Relaxed surfaces of Ru8B3 (P63/mmc)

Miller indices refer to the conventional cell with roughly a = 5.6 Å, c = 9.8 Å. A slab's termination, or an adsorbate's site, needn't be the most stable one. Unless it was free, the lattice is the bulk crystal's, which may come from another functional.

A (0001) slab with N added as an adsorbate (B6NRu16), relaxed in r2SCAN with the first 11 atoms held:
23
Lattice="5.5481 0 0 -2.7741 4.8048 0 0 0 22.1625" pbc="T T F"
Ru 1.468 0.848 6.087
Ru 4.08 0.848 6.087
Ru 2.774 3.109 6.087
Ru 0 3.203 6.055
B 0 1.571 7.367
B -1.413 4.019 7.367
B 1.413 4.019 7.367
Ru 1.419 0.819 8.791
Ru 4.129 0.819 8.791
Ru 0 3.203 8.789
Ru 2.774 3.167 8.791
Ru 0 1.637 10.868
Ru 2.774 1.602 10.857
Ru -1.356 3.986 10.868
Ru 1.357 3.986 10.868
B 1.404 0.811 12.277
B 4.145 0.811 12.277
B 2.775 3.184 12.277
Ru 0.001 1.554 13.627
Ru 2.775 1.602 13.613
Ru -1.428 4.028 13.627
Ru 1.43 4.029 13.626
N 0.001 3.204 14.623

A (0001) slab with N added as an adsorbate (B6NRu16), relaxed in r2SCAN with the first 11 atoms held:
23
Lattice="5.5481 0 0 -2.7741 4.8048 0 0 0 22.1625" pbc="T T F"
Ru 1.468 0.848 6.087
Ru 4.08 0.848 6.087
Ru 2.774 3.109 6.087
Ru 0 3.203 6.055
B 0 1.571 7.367
B -1.413 4.019 7.367
B 1.413 4.019 7.367
Ru 1.419 0.819 8.791
Ru 4.129 0.819 8.791
Ru 0 3.203 8.789
Ru 2.774 3.167 8.791
Ru -0.009 1.643 10.865
Ru 2.793 1.613 10.888
Ru -1.356 3.975 10.865
Ru 1.349 3.982 10.871
B 1.379 0.796 12.222
B 4.196 0.748 12.314
B 2.746 3.26 12.314
Ru 0.016 1.645 13.646
Ru -1.342 3.996 13.646
Ru 1.326 3.969 13.608
Ru 2.795 1.614 13.65
N 1.373 0.793 14.727

A (0001) slab with O added as an adsorbate (B6ORu16), relaxed in r2SCAN with the first 11 atoms held:
23
Lattice="5.5481 0 0 -2.7741 4.8048 0 0 0 22.1625" pbc="T T F"
Ru 1.468 0.848 6.087
Ru 4.08 0.848 6.087
Ru 2.774 3.109 6.087
Ru 0 3.203 6.055
B 0 1.571 7.367
B -1.413 4.019 7.367
B 1.413 4.019 7.367
Ru 1.419 0.819 8.791
Ru 4.129 0.819 8.791
Ru 0 3.203 8.789
Ru 2.774 3.167 8.791
Ru 0 1.642 10.869
Ru 2.774 1.602 10.86
Ru -1.352 3.984 10.869
Ru 1.352 3.984 10.869
B 1.398 0.807 12.28
B 4.15 0.807 12.28
B 2.774 3.191 12.28
Ru 0 1.518 13.633
Ru 2.774 1.601 13.606
Ru -1.459 4.046 13.633
Ru 1.46 4.046 13.632
O 0 3.203 14.698
